Relaxed structures from a DFT study of a regular O atom near the interface of amorphous SiO2 on amorphous InGaZnO4 (model 2)

They can include metastable forms and reference structures, such as a clean host or a free molecule. Learned potentials proposed many of the starting structures, and made any amorphous part.

A reaction's end (Ga20HIn20O150Si35Zn20, charge +1), relaxed in r2SCAN:
246
Lattice="11 0 0 0 11 0 0 0 26.7144" pbc="T T T"
In 8.408 5.79 0.076
In 10.998 9.044 0.062
Zn 9.043 1.176 0.242
O 7.006 1.463 0.187
O 3.542 9.05 0.165
O 7.262 3.958 0.542
Zn 10.761 3.531 0.583
O 6.712 6.903 0.742
O 6.803 9.479 0.904
Zn 5.9 0.163 0.956
O 9.75 10.561 1.002
Ga 2.56 10.513 1.105
Zn 2.667 7.563 1.232
O 9.739 7.832 1.304
Zn 2.382 2.538 1.717
O 3.957 6.227 1.682
O 4.242 0.061 1.797
O 9.597 2.442 1.826
O 1.454 9.176 1.822
O 1.064 4.083 1.984
O 9.097 5.341 2.094
O 1.639 0.842 2.166
In 8.489 9.244 2.264
Zn 10.586 0.715 2.447
Zn 10.71 6.581 2.35
In 7.908 3.447 2.575
In 5.721 6.661 2.58
O 1.484 6.839 2.958
O 3.455 3.274 3.098
In 2.82 5.237 3.15
O 6.635 2.009 3.377
O 7.468 7.645 3.449
Ga 4.58 10.258 3.456
O 8.951 10.824 3.549
O 6.76 5.069 3.625
Ga 1.641 8.594 3.64
In 0.034 3.58 3.711
O 3.552 8.747 3.709
Ga 8.498 5.998 3.826
O 6.378 10.193 3.764
Zn 4.856 2.364 4.01
Zn 1.937 0.817 4.242
O 0.187 1.639 4.271
Ga 7.386 0.666 4.439
O 9.164 4.088 4.408
O 4.433 6.232 4.41
O 10.059 6.765 4.439
O 3.874 0.611 4.503
O 0.931 10.009 4.632
O 1.532 4.628 5.044
Zn 10.102 0.093 5.15
Zn 6.901 8.682 5.106
Ga 5.753 5.143 5.306
Ga 3.734 7.699 5.441
O 4.613 3.625 5.623
O 1.81 7.777 5.566
O 8.655 1.353 5.665
Ga 2.796 3.562 5.943
O 5.038 8.999 5.972
In 0.259 6.325 6.089
O 6.65 6.737 6.102
O 8.309 9.584 6.102
O 6.191 0.962 6.229
O 2.378 1.798 6.299
In 9.063 3.257 6.403
O 7.066 4.232 6.384
In 4.333 0.042 6.511
Ga 1.099 9.482 6.474
O 10.986 10.978 6.939
O 3.995 6.65 7.026
O 9.536 5.324 7.139
Zn 6.161 2.7 7.231
Zn 7.868 0.404 7.296
Ga 7.714 5.801 7.314
O 2.694 9.902 7.282
Ga 0.874 1.497 7.405
O 10.954 3.1 7.436
O 10.859 8.323 7.449
Zn 5.593 7.75 7.486
Ga 9.034 8.848 7.583
O 2.761 4.099 7.813
H 1.802 4.01 7.951
O 8.047 2.301 8.128
O 1.052 6.039 8.148
O 8.16 7.419 8.348
Ga 2.935 6.152 8.394
O 4.461 0.598 8.597
Zn 10.748 4.627 8.704
Zn 3.386 2.393 8.84
O 8.346 10.134 8.793
O 5.343 3.093 8.933
O 7.121 5.276 9.049
O 1.662 1.475 9.077
O 5.378 8.686 9.079
Ga 0.588 7.844 9.228
In 3.538 9.718 9.19
O 2.503 7.76 9.505
Ga 8.56 2.68 9.833
O 4.081 5.747 9.82
Ga 8.618 6.194 9.834
Ga 5.593 4.65 9.898
O 9.955 1.524 10.143
O 0.424 9.567 10.064
Zn 9.774 10.598 10.064
O 9.398 4.388 10.193
O 10.285 7.013 10.201
In 7.007 8.969 10.299
In 5.289 1.36 10.447
Ga 0.679 2.013 10.519
O 3.697 2.664 10.821
O 1.023 3.824 10.848
O 7.308 2.128 11.102
O 3.448 10.592 11.063
Ga 3.687 7.057 11.186
O 7.836 7.152 11.195
O 6.048 10.613 11.314
O 8.685 9.746 11.548
Ga 2.723 3.904 11.67
O 5.897 4.751 11.717
In 1.526 10.117 11.743
Zn 10.556 4.677 11.929
O 5.265 7.861 11.907
O 0.896 1.112 12.094
O 2.659 8.255 12.247
O 2.97 5.668 12.27
In 9.628 7.959 12.263
In 7.54 0.351 12.528
Zn 6.909 3.401 12.661
O 10.754 6.319 12.836
In 6.665 6.411 12.794
In 4.353 9.646 12.776
Zn 1.441 7.043 13.194
O 0.283 9.066 13.304
O 2.596 3.387 13.433
O 6.143 1.875 13.495
O 8.066 4.745 13.513
O 10.329 3.484 13.613
O 8.982 0.745 13.836
O 8.147 7.581 13.841
O 2.435 10.47 13.796
In 0.927 2.108 13.896
O 5.64 10.505 14.151
In 3.439 5.054 14.297
O 5.262 6.197 14.42
Si 1.122 9.852 14.489
Si 9.156 4.118 14.577
Si 5.597 1.012 14.769
O 0.159 0.077 14.99
Si 9.513 0.004 15.14
O 2.146 6.5 15.085
O 4.13 1.506 15.25
O 8.931 9.522 15.319
O 8.279 3.047 15.424
Si 8.148 8.121 15.368
O 4.008 8.23 15.594
O 1.622 2.474 15.739
O 9.826 5.047 15.745
Si 5.279 7.226 15.711
O 6.579 8.143 15.8
O 1.417 8.913 15.759
O 6.592 1.167 16.05
Si 2.506 7.765 16.059
Si 3.144 2.398 16.155
O 3.867 3.968 16.169
O 9.186 0.813 16.488
Si 7.979 1.881 16.498
O 8.864 7.27 16.518
O 5.062 6.219 16.96
Si 9.381 5.857 17.086
Si 4.635 4.739 17.444
O 2.547 7.52 17.637
O 3.154 1.937 17.686
O 5.907 3.889 17.866
O 8.208 5.093 17.896
O 7.978 2.446 18.006
O 10.543 6.17 18.166
O 0.737 0.778 18.425
Si 7.391 3.851 18.523
O 3.62 4.824 18.666
Si 2.006 1.766 18.808
Si 2.567 7.919 19.209
O 1.389 3.185 19.27
O 9.855 9.775 19.275
O 2.982 9.455 19.471
Si 10.846 0.049 19.584
Si 10.842 6.546 19.724
O 1.118 7.529 19.782
O 2.881 1.081 19.991
O 3.639 7.04 20.018
O 7.364 3.886 20.131
Si 3.783 5.449 20.165
O 9.92 1.135 20.377
O 9.675 7.423 20.448
O 0.11 5.145 20.512
Si 2.55 10.602 20.545
Si 9.279 8.987 20.622
O 0.953 10.502 20.649
Si 1.245 3.991 20.668
O 5.243 5.232 20.746
O 2.638 4.74 21.047
O 7.688 9.051 20.984
Si 6.492 4.455 21.377
Si 9.391 0.588 21.819
O 0.975 2.865 21.798
O 7.768 0.542 21.923
O 9.814 9.974 21.857
O 3.186 10.48 21.997
Si 7.234 10.015 22.241
O 5.888 3.247 22.264
O 7.344 5.485 22.25
O 5.644 9.88 22.337
O 10.041 1.509 22.972
Si 4.395 10.617 23.034
Si 0.462 2.265 23.196
O 4.868 1.113 23.4
O 9.624 4.987 23.399
O 8.828 7.405 23.376
Si 8.264 5.881 23.516
Si 5.317 2.637 23.625
O 7.832 9.727 23.732
O 1.397 1.224 24.041
O 3.97 3.383 24.2
O 0.478 3.483 24.247
O 0.947 6.015 24.282
Si 8.876 8.668 24.388
O 3.887 9.929 24.398
Si 10.783 4.903 24.493
O 6.467 2.814 24.77
O 3.22 7.356 24.822
O 10.309 9.187 24.846
O 7.556 5.629 24.919
Si 2.056 6.382 25.4
Si 4.008 8.666 25.382
O 5.59 8.327 25.453
Si 1.224 1.27 25.665
Si 3.476 3.537 25.728
O 8.175 8.168 25.801
O 2.752 4.966 25.931
O 10.24 4.927 26.047
O 10.806 1.837 26.215
O 2.402 2.364 26.271
O 1.544 10.809 26.274
Si 6.381 2.916 26.386
Si 6.746 8.248 26.545
O 1.299 7.155 26.605
O 4.773 3.195 26.695

A reaction's end (Ga20HIn20O150Si35Zn20, charge +1), relaxed in r2SCAN:
246
Lattice="11 0 0 0 11 0 0 0 26.7144" pbc="T T T"
In 10.985 9.026 0.031
In 8.385 5.782 0.052
O 3.515 9.036 0.149
Zn 9.036 1.145 0.243
O 6.993 1.44 0.187
O 7.245 3.937 0.523
Zn 10.742 3.505 0.57
O 6.686 6.889 0.727
O 6.786 9.463 0.89
Zn 5.886 0.147 0.97
O 9.745 10.526 0.989
Ga 2.544 10.495 1.109
Zn 2.651 7.546 1.215
O 9.711 7.787 1.233
Zn 2.386 2.505 1.701
O 3.923 6.218 1.684
O 4.232 0.014 1.809
O 9.591 2.409 1.833
O 1.436 9.144 1.811
O 1.047 4.048 1.974
O 9.068 5.309 2.045
O 1.634 0.817 2.178
In 8.478 9.194 2.234
Zn 10.707 6.535 2.256
Zn 10.573 0.649 2.461
In 7.885 3.421 2.545
In 5.685 6.648 2.572
O 3.513 3.28 2.996
O 1.447 6.797 2.973
In 2.811 5.203 3.16
O 6.625 1.995 3.386
O 7.416 7.631 3.423
Ga 4.57 10.235 3.481
O 8.942 10.76 3.527
O 6.741 5.047 3.614
Ga 1.623 8.564 3.621
In 0.02 3.469 3.673
Ga 8.453 5.989 3.744
O 3.525 8.729 3.73
O 6.372 10.168 3.769
Zn 4.828 2.365 4.025
Zn 1.921 0.793 4.293
O 0.141 1.546 4.276
O 9.976 6.848 4.29
Ga 7.383 0.633 4.408
O 9.172 4.082 4.363
O 4.425 6.219 4.422
O 3.871 0.6 4.509
O 0.93 9.945 4.657
O 1.496 4.597 5.027
Zn 6.941 8.661 5.124
Zn 10.068 10.932 5.179
Ga 5.751 5.119 5.313
Ga 3.74 7.694 5.448
O 4.59 3.624 5.601
O 1.787 7.694 5.567
O 8.647 1.249 5.652
In 0.21 6.272 5.806
O 5.069 8.99 5.947
Ga 2.767 3.603 6.089
O 6.645 6.7 6.138
O 8.447 9.474 6.081
O 6.205 0.941 6.269
O 2.357 1.794 6.274
In 9.012 3.177 6.309
O 7.094 4.209 6.39
In 4.336 0.055 6.524
Ga 1.136 9.402 6.506
O 9.66 5.332 7.008
O 0.012 10.883 6.97
O 3.951 6.728 7.068
Zn 7.882 0.363 7.32
Zn 6.165 2.68 7.279
O 10.852 2.956 7.296
Ga 7.78 5.778 7.307
O 2.739 9.855 7.263
Ga 0.884 1.44 7.397
Zn 5.591 7.76 7.494
O 10.991 8.192 7.54
Ga 9.153 8.796 7.608
O 2.801 4.176 7.825
O 8.058 2.28 8.125
O 8.275 7.347 8.319
Ga 3.043 5.95 8.416
Zn 10.77 4.439 8.481
O 4.403 0.657 8.59
Zn 3.33 2.568 8.846
O 8.424 10.094 8.778
O 1.112 5.849 8.932
O 5.385 3.111 8.986
O 5.458 8.78 9.041
O 1.641 1.546 9.076
O 7.228 5.235 9.06
In 3.571 9.745 9.197
Ga 0.674 7.948 9.379
O 2.585 7.812 9.554
Ga 8.572 2.738 9.818
H 1.195 5.449 9.826
O 4.213 5.807 9.845
Ga 5.686 4.668 9.932
Ga 8.711 6.231 9.855
O 9.508 4.434 10.13
O 0.528 9.711 10.062
Zn 9.812 10.641 10.066
O 9.959 1.577 10.182
O 10.256 7.259 10.302
In 7.03 8.999 10.339
In 5.253 1.379 10.434
Ga 0.692 2.073 10.538
O 3.682 2.69 10.832
O 1.065 3.87 10.954
O 7.33 2.204 11.105
O 3.507 10.643 11.08
Ga 3.709 7.12 11.177
O 7.841 7.163 11.195
O 6.091 10.674 11.313
O 8.712 9.801 11.553
Ga 2.778 3.926 11.74
O 5.916 4.779 11.76
In 1.582 10.2 11.782
O 5.3 7.92 11.893
Zn 10.563 4.697 11.978
O 0.927 1.179 12.117
O 2.998 5.718 12.268
In 9.635 8.012 12.306
O 2.695 8.31 12.284
In 7.597 0.445 12.486
Zn 6.926 3.433 12.695
In 6.679 6.452 12.804
In 4.392 9.687 12.79
O 10.774 6.353 12.855
Zn 1.455 7.101 13.205
O 0.309 9.108 13.323
O 6.169 1.891 13.506
O 2.652 3.435 13.499
O 8.093 4.784 13.529
O 10.34 3.506 13.64
O 2.449 10.53 13.824
O 8.996 0.781 13.853
In 0.956 2.152 13.924
O 8.148 7.628 13.86
O 5.636 10.524 14.189
In 3.469 5.131 14.318
O 5.283 6.27 14.439
Si 1.139 9.899 14.514
Si 9.167 4.145 14.599
Si 5.613 1.036 14.781
O 0.172 0.121 15.009
O 2.16 6.559 15.096
Si 9.528 0.04 15.155
O 4.152 1.554 15.26
O 8.963 9.552 15.339
O 8.277 3.079 15.437
Si 8.165 8.161 15.391
O 4.025 8.281 15.642
Si 5.3 7.282 15.745
O 1.635 2.507 15.77
O 9.843 5.066 15.767
O 6.601 8.194 15.841
O 1.436 8.967 15.788
O 6.604 1.19 16.066
Si 2.518 7.812 16.084
Si 3.165 2.443 16.165
O 3.881 4.015 16.18
O 9.198 0.847 16.504
Si 7.986 1.909 16.51
O 8.883 7.294 16.528
O 5.082 6.257 16.981
Si 9.394 5.881 17.101
Si 4.644 4.777 17.457
O 3.172 1.974 17.696
O 2.542 7.535 17.657
O 5.912 3.923 17.883
O 8.217 5.124 17.914
O 7.985 2.475 18.016
O 10.561 6.187 18.175
O 0.742 0.799 18.415
Si 7.398 3.879 18.533
O 3.615 4.858 18.669
Si 2.011 1.789 18.801
Si 2.565 7.934 19.229
O 1.384 3.204 19.268
O 9.857 9.787 19.254
O 2.979 9.472 19.477
Si 10.841 0.068 19.565
Si 10.845 6.56 19.736
O 1.118 7.545 19.808
O 2.876 1.099 19.989
O 3.637 7.058 20.043
O 7.37 3.897 20.14
Si 3.776 5.464 20.174
O 9.903 1.146 20.355
O 9.667 7.436 20.441
O 0.106 5.157 20.525
Si 2.538 10.622 20.542
Si 9.271 9.001 20.598
O 0.941 10.525 20.639
Si 1.24 4 20.671
O 5.236 5.234 20.744
O 7.677 9.062 20.951
O 2.633 4.749 21.053
Si 6.483 4.456 21.376
Si 9.372 0.596 21.795
O 0.97 2.866 21.793
O 9.798 9.985 21.836
O 7.749 0.547 21.901
O 3.163 10.495 21.997
O 7.328 5.494 22.245
Si 7.216 10.018 22.21
O 5.882 3.244 22.258
O 5.625 9.877 22.307
O 10.023 1.512 22.953
Si 4.383 10.611 23.022
Si 0.449 2.255 23.184
O 4.866 1.101 23.395
O 9.607 4.973 23.392
O 8.824 7.398 23.363
Si 8.254 5.879 23.505
Si 5.311 2.626 23.614
O 7.811 9.721 23.701
O 1.374 1.204 24.03
O 3.961 3.369 24.187
O 0.464 3.466 24.242
O 0.929 5.998 24.273
Si 8.852 8.668 24.367
O 3.873 9.917 24.382
Si 10.766 4.885 24.485
O 6.462 2.794 24.76
O 3.194 7.344 24.809
O 10.284 9.193 24.825
O 7.536 5.625 24.902
Si 2.041 6.36 25.389
O 5.564 8.31 25.439
Si 3.984 8.654 25.366
Si 1.205 1.25 25.653
Si 3.462 3.515 25.714
O 8.143 8.169 25.774
O 2.741 4.947 25.918
O 10.223 4.906 26.038
O 10.786 1.814 26.204
O 2.385 2.343 26.254
O 1.528 10.793 26.273
Si 6.366 2.889 26.375
Si 6.721 8.234 26.529
O 1.28 7.127 26.599
O 4.758 3.165 26.677

A reaction's end (Ga20HIn20O150Si35Zn20, charge +1), relaxed in r2SCAN:
246
Lattice="11 0 0 0 11 0 0 0 26.7144" pbc="T T T"
In 10.991 9.036 0.046
In 8.403 5.79 0.076
Zn 9.02 1.159 0.221
O 6.982 1.456 0.159
O 3.526 9.052 0.158
O 7.242 3.958 0.53
Zn 10.725 3.515 0.603
O 6.714 6.908 0.741
Zn 5.878 0.164 0.942
O 6.785 9.48 0.897
O 9.739 10.545 0.98
Ga 2.54 10.521 1.097
Zn 2.659 7.565 1.23
O 9.731 7.803 1.273
Zn 2.356 2.554 1.702
O 3.948 6.238 1.683
O 4.221 0.064 1.784
O 9.542 2.41 1.792
O 1.434 9.18 1.808
O 1.017 4.085 2.01
O 9.073 5.331 2.084
O 1.617 0.855 2.152
In 8.488 9.221 2.237
Zn 10.711 6.553 2.323
Zn 10.562 0.723 2.427
In 7.883 3.442 2.56
In 5.712 6.663 2.576
O 3.497 3.314 2.994
O 1.478 6.839 2.953
In 2.824 5.243 3.17
O 6.595 2.017 3.369
O 7.455 7.648 3.449
Ga 4.55 10.274 3.448
O 8.933 10.802 3.525
O 6.741 5.074 3.638
Ga 1.62 8.604 3.623
O 3.525 8.764 3.704
In 0.047 3.601 3.774
Ga 8.482 5.995 3.809
O 6.347 10.189 3.759
Zn 4.808 2.398 4.023
Zn 1.912 0.84 4.232
O 0.152 1.637 4.258
Ga 7.362 0.656 4.381
O 9.132 4.071 4.378
O 4.423 6.26 4.41
O 10.052 6.757 4.399
O 3.843 0.63 4.487
O 0.909 10.02 4.618
Zn 10.083 0.085 5.132
O 1.52 4.653 5.086
Zn 6.871 8.685 5.101
Ga 5.717 5.15 5.314
Ga 3.712 7.721 5.438
O 1.789 7.798 5.548
O 8.601 1.306 5.632
O 4.559 3.652 5.611
In 0.263 6.357 6.05
O 5.014 9.019 5.968
Ga 2.754 3.64 6.137
O 6.627 6.734 6.132
O 8.281 9.561 6.115
O 6.144 0.974 6.249
O 2.365 1.82 6.294
In 8.964 3.217 6.34
O 7.023 4.231 6.411
In 4.278 0.079 6.503
Ga 1.081 9.49 6.462
O 10.968 10.973 6.93
O 9.522 5.329 7.044
O 3.952 6.684 7.03
Zn 6.115 2.692 7.241
Zn 7.82 0.365 7.271
O 10.822 3.005 7.334
Ga 7.713 5.8 7.32
O 2.672 9.9 7.28
Ga 0.864 1.499 7.371
O 10.861 8.321 7.445
Zn 5.548 7.76 7.475
Ga 9.039 8.834 7.581
O 2.79 4.124 7.914
O 8.033 2.26 8.125
O 1.027 6.075 8.19
Zn 10.779 4.577 8.422
Ga 2.955 5.967 8.362
O 8.203 7.388 8.366
O 4.412 0.618 8.592
Zn 3.364 2.488 8.827
O 8.351 10.114 8.797
O 5.396 3.085 8.993
O 1.644 1.513 9.051
O 7.239 5.204 9.084
O 5.405 8.703 9.067
Ga 0.64 7.821 9.218
In 3.54 9.694 9.169
O 2.549 7.715 9.548
Ga 8.61 2.678 9.796
O 4.151 5.732 9.829
Ga 8.718 6.188 9.829
Ga 5.671 4.662 9.908
O 0.481 9.581 10.036
Zn 9.799 10.56 10.036
O 9.972 1.5 10.193
H 1.206 4.357 10.232
O 9.56 4.363 10.151
O 10.322 7.076 10.255
In 7.028 8.939 10.296
In 5.351 1.343 10.367
Ga 0.712 1.917 10.524
O 3.69 2.536 10.84
O 1.155 3.788 11.016
O 7.367 2.14 11.095
O 3.461 10.533 11.058
Ga 3.695 7.063 11.15
O 7.868 7.104 11.195
O 6.08 10.616 11.294
O 8.709 9.726 11.544
In 1.554 10.067 11.749
Ga 3.026 3.857 11.793
O 5.889 4.713 11.757
O 5.295 7.857 11.879
Zn 10.39 4.661 12.018
O 0.966 1.106 12.116
O 3.054 5.644 12.293
In 9.646 7.948 12.272
O 2.69 8.219 12.296
In 7.58 0.358 12.492
Zn 6.96 3.377 12.663
In 6.671 6.407 12.782
In 4.39 9.639 12.759
O 10.774 6.298 12.859
Zn 1.458 7.023 13.212
O 0.307 9.05 13.317
O 6.179 1.863 13.501
O 2.725 3.364 13.518
O 8.182 4.711 13.457
O 10.398 3.438 13.647
O 8.997 0.732 13.833
O 8.154 7.567 13.846
O 2.454 10.474 13.799
In 1.019 2.073 13.925
O 5.655 10.49 14.149
In 3.479 5.093 14.363
O 5.313 6.212 14.443
Si 1.148 9.848 14.495
Si 9.209 4.082 14.593
Si 5.629 0.995 14.768
O 0.184 0.078 14.983
O 2.159 6.51 15.116
Si 9.537 10.997 15.135
O 4.169 1.494 15.274
O 8.978 9.505 15.319
O 8.285 3.041 15.421
Si 8.179 8.114 15.371
O 4.039 8.23 15.614
Si 5.322 7.241 15.738
O 1.667 2.471 15.771
O 9.869 5.013 15.76
O 6.618 8.162 15.83
O 1.448 8.925 15.776
O 6.624 1.141 16.052
Si 2.535 7.779 16.084
Si 3.194 2.397 16.178
O 3.914 3.969 16.192
O 9.217 0.811 16.482
Si 8.001 1.868 16.501
O 8.898 7.242 16.503
O 5.103 6.222 16.977
Si 9.417 5.839 17.092
Si 4.669 4.746 17.47
O 3.196 1.942 17.711
O 2.579 7.531 17.658
O 5.933 3.892 17.9
O 8.244 5.077 17.904
O 7.998 2.436 18.007
O 10.576 6.168 18.167
O 0.763 0.785 18.422
Si 7.424 3.841 18.54
O 3.628 4.845 18.669
Si 2.029 1.773 18.817
Si 2.587 7.928 19.232
O 1.409 3.195 19.268
O 9.87 9.779 19.258
O 3.004 9.464 19.487
Si 10.86 0.053 19.572
Si 10.862 6.553 19.728
O 1.131 7.544 19.789
O 2.89 1.089 20.009
O 3.65 7.045 20.048
O 7.404 3.874 20.147
Si 3.8 5.453 20.174
O 9.928 1.14 20.356
O 9.684 7.428 20.434
O 0.136 5.155 20.518
Si 9.286 8.993 20.604
O 0.959 10.503 20.641
Si 2.557 10.609 20.557
Si 1.264 3.994 20.672
O 5.273 5.229 20.713
O 7.693 9.056 20.96
O 2.663 4.733 21.055
Si 6.506 4.448 21.375
Si 9.39 0.595 21.797
O 0.982 2.863 21.79
O 9.816 9.982 21.837
O 7.767 0.546 21.89
O 3.178 10.481 22.013
O 5.876 3.247 22.248
Si 7.233 10.021 22.216
O 7.339 5.485 22.255
O 5.642 9.886 22.312
O 10.034 1.518 22.951
Si 4.402 10.618 23.033
Si 0.457 2.265 23.187
O 4.877 1.113 23.394
O 9.614 4.986 23.403
O 8.819 7.409 23.366
Si 8.26 5.886 23.519
Si 5.31 2.642 23.615
O 7.831 9.736 23.706
O 1.383 1.219 24.031
O 3.955 3.38 24.183
O 0.473 3.483 24.236
O 0.932 6.015 24.281
Si 8.866 8.676 24.375
O 3.903 9.933 24.399
Si 10.774 4.898 24.498
O 6.462 2.833 24.753
O 3.2 7.365 24.806
O 10.304 9.187 24.829
O 7.55 5.644 24.921
Si 2.046 6.383 25.393
Si 3.997 8.663 25.379
O 5.574 8.306 25.45
Si 1.208 1.271 25.655
Si 3.463 3.536 25.713
O 8.159 8.191 25.787
O 2.748 4.969 25.917
O 10.233 4.914 26.05
O 10.789 1.833 26.202
O 2.382 2.37 26.255
O 1.534 10.81 26.261
Si 6.366 2.916 26.371
Si 6.735 8.248 26.538
O 1.292 7.153 26.602
O 4.759 3.189 26.672

A reaction's end (Ga20HIn20O150Si35Zn20, charge +1), relaxed in r2SCAN:
246
Lattice="11 0 0 0 11 0 0 0 26.7144" pbc="T T T"
In 10.992 9.038 0.05
In 8.398 5.791 0.071
Zn 9.022 1.165 0.23
O 6.982 1.455 0.17
O 3.526 9.061 0.159
O 7.25 3.954 0.53
Zn 10.723 3.524 0.608
O 6.711 6.91 0.741
Zn 5.869 0.164 0.943
O 6.779 9.482 0.902
O 9.738 10.548 0.981
Ga 2.538 10.524 1.106
Zn 2.662 7.57 1.234
O 9.736 7.811 1.282
Zn 2.359 2.557 1.696
O 3.953 6.241 1.683
O 4.216 0.07 1.799
O 9.555 2.415 1.816
O 1.435 9.186 1.819
O 1.019 4.084 2.012
O 9.073 5.339 2.079
O 1.603 0.862 2.166
In 8.486 9.226 2.235
Zn 10.716 6.554 2.324
Zn 10.555 0.721 2.443
In 7.886 3.452 2.565
In 5.716 6.669 2.579
O 1.484 6.841 2.948
O 3.496 3.309 2.995
In 2.827 5.242 3.166
O 6.596 2.029 3.381
O 7.46 7.658 3.449
Ga 4.557 10.273 3.461
O 8.931 10.821 3.51
O 6.75 5.083 3.64
Ga 1.622 8.597 3.634
O 3.529 8.766 3.71
In 0.054 3.583 3.774
Ga 8.491 6.007 3.808
O 6.352 10.198 3.78
Zn 4.807 2.4 4.03
Zn 1.921 0.821 4.214
O 0.17 1.636 4.334
Ga 7.366 0.673 4.392
O 9.145 4.086 4.374
O 4.429 6.262 4.408
O 10.061 6.762 4.407
O 3.85 0.626 4.504
O 0.899 10.015 4.627
Zn 10.044 0.025 5.138
O 1.536 4.66 5.067
Zn 6.881 8.689 5.114
Ga 5.724 5.158 5.317
Ga 3.716 7.711 5.445
O 8.613 1.331 5.633
O 4.564 3.662 5.609
O 1.797 7.797 5.552
O 5.011 9.015 5.981
Ga 2.763 3.658 6.113
In 0.255 6.345 6.07
O 6.63 6.754 6.127
O 8.336 9.571 6.076
O 6.156 0.971 6.279
O 2.389 1.832 6.293
In 8.98 3.265 6.34
O 7.026 4.249 6.413
In 4.294 0.067 6.522
Ga 1.092 9.48 6.467
O 10.961 10.971 6.946
O 3.954 6.657 7.031
O 9.517 5.358 7.09
Ga 0.795 1.544 7.182
Zn 7.854 0.395 7.282
Zn 6.184 2.692 7.265
O 10.868 3.108 7.267
Ga 7.708 5.826 7.331
O 2.663 9.927 7.302
O 10.864 8.334 7.441
Zn 5.538 7.744 7.493
Ga 9.044 8.846 7.572
O 2.778 4.091 7.915
O 8.083 2.289 8.108
O 1.04 6.091 8.15
Ga 2.942 5.958 8.375
O 8.183 7.431 8.373
Zn 10.793 4.612 8.549
O 4.362 0.654 8.62
Zn 3.591 2.533 8.751
H 1.54 2.849 8.809
O 8.368 10.141 8.774
O 1.501 1.882 8.999
O 5.511 3.062 9.04
O 5.417 8.754 9.047
O 7.186 5.274 9.079
Ga 0.65 7.829 9.209
In 3.537 9.682 9.191
O 2.556 7.718 9.54
Ga 8.556 2.702 9.813
O 4.153 5.734 9.817
Ga 8.697 6.206 9.835
Ga 5.667 4.665 9.946
O 0.544 9.628 9.982
Zn 9.83 10.559 10.012
O 9.486 4.389 10.131
O 9.921 1.501 10.189
O 10.319 7.102 10.236
In 7.043 8.952 10.286
In 5.25 1.315 10.507
Ga 0.574 2.047 10.663
O 3.661 2.639 10.773
O 1.029 3.81 10.957
O 7.342 2.144 11.118
O 3.486 10.581 11.069
Ga 3.689 7.047 11.153
O 7.87 7.137 11.2
O 6.097 10.598 11.327
O 8.74 9.744 11.514
Ga 2.762 3.884 11.691
O 5.91 4.736 11.772
In 1.562 10.075 11.752
Zn 10.56 4.703 11.944
O 5.282 7.846 11.876
O 0.932 1.073 12.132
O 2.989 5.656 12.267
In 9.645 7.963 12.282
O 2.685 8.239 12.272
In 7.628 0.381 12.466
Zn 6.94 3.385 12.698
In 6.687 6.415 12.795
In 4.386 9.613 12.787
O 10.764 6.323 12.871
Zn 1.471 7.011 13.201
O 0.295 9.078 13.297
O 6.164 1.83 13.479
O 2.674 3.358 13.452
O 8.118 4.739 13.509
O 10.367 3.462 13.626
O 9.018 0.728 13.839
O 8.153 7.598 13.845
O 2.459 10.459 13.803
In 0.978 2.104 13.93
O 5.627 10.467 14.183
In 3.494 5.05 14.295
O 5.298 6.211 14.43
Si 1.144 9.845 14.492
Si 9.192 4.103 14.584
Si 5.619 0.98 14.766
O 0.192 0.073 15.007
O 2.183 6.479 15.088
Si 9.544 10.996 15.149
O 4.163 1.504 15.26
O 8.972 9.512 15.34
O 8.291 3.039 15.418
Si 8.169 8.123 15.378
O 4.027 8.228 15.603
Si 5.307 7.236 15.726
O 1.427 8.885 15.748
O 1.661 2.485 15.767
O 9.862 5.022 15.759
O 6.604 8.156 15.823
O 6.622 1.145 16.041
Si 2.526 7.751 16.06
Si 3.188 2.401 16.169
O 3.91 3.969 16.172
O 9.215 0.816 16.49
Si 7.998 1.872 16.496
O 8.882 7.245 16.509
O 5.095 6.223 16.971
Si 9.407 5.842 17.09
Si 4.661 4.745 17.452
O 2.562 7.515 17.639
O 3.19 1.943 17.702
O 5.926 3.893 17.888
O 8.238 5.078 17.905
O 7.988 2.435 18.004
O 10.566 6.17 18.168
O 0.759 0.782 18.418
Si 7.414 3.841 18.533
O 3.626 4.835 18.658
Si 2.027 1.77 18.809
Si 2.581 7.921 19.21
O 1.405 3.189 19.268
O 9.865 9.78 19.261
O 2.997 9.458 19.467
Si 10.859 0.052 19.571
Si 10.858 6.552 19.726
O 1.13 7.538 19.783
O 2.89 1.083 19.998
O 3.65 7.043 20.024
O 7.391 3.873 20.141
Si 3.797 5.451 20.159
O 9.932 1.14 20.359
O 9.686 7.429 20.442
O 0.131 5.152 20.516
Si 2.557 10.6 20.543
Si 9.287 8.993 20.609
O 0.959 10.499 20.637
Si 1.262 3.994 20.668
O 5.266 5.232 20.714
O 2.659 4.737 21.045
O 7.694 9.056 20.968
Si 6.5 4.451 21.371
Si 9.393 0.596 21.799
O 0.987 2.868 21.795
O 9.817 9.983 21.842
O 7.77 0.548 21.897
O 3.183 10.471 21.998
Si 7.237 10.023 22.222
O 5.875 3.252 22.252
O 7.34 5.486 22.25
O 5.646 9.887 22.321
O 10.037 1.519 22.954
Si 4.398 10.618 23.027
Si 0.459 2.269 23.189
O 4.865 1.117 23.388
O 9.613 4.989 23.406
O 8.816 7.411 23.369
Si 8.256 5.888 23.515
Si 5.307 2.641 23.614
O 7.834 9.74 23.714
O 1.384 1.223 24.038
O 3.955 3.382 24.188
O 0.472 3.485 24.241
O 0.932 6.018 24.286
Si 8.867 8.677 24.378
O 3.894 9.937 24.395
Si 10.774 4.901 24.499
O 6.459 2.823 24.756
O 3.2 7.369 24.812
O 10.305 9.184 24.833
O 7.544 5.643 24.917
Si 2.046 6.386 25.398
Si 3.994 8.671 25.378
O 5.572 8.316 25.451
Si 1.206 1.278 25.661
Si 3.465 3.541 25.717
O 8.159 8.191 25.792
O 2.749 4.973 25.923
O 10.231 4.919 26.052
O 10.787 1.841 26.211
O 2.383 2.374 26.264
O 1.532 10.819 26.273
Si 6.367 2.914 26.373
Si 6.732 8.252 26.539
O 1.294 7.156 26.608
O 4.762 3.192 26.677
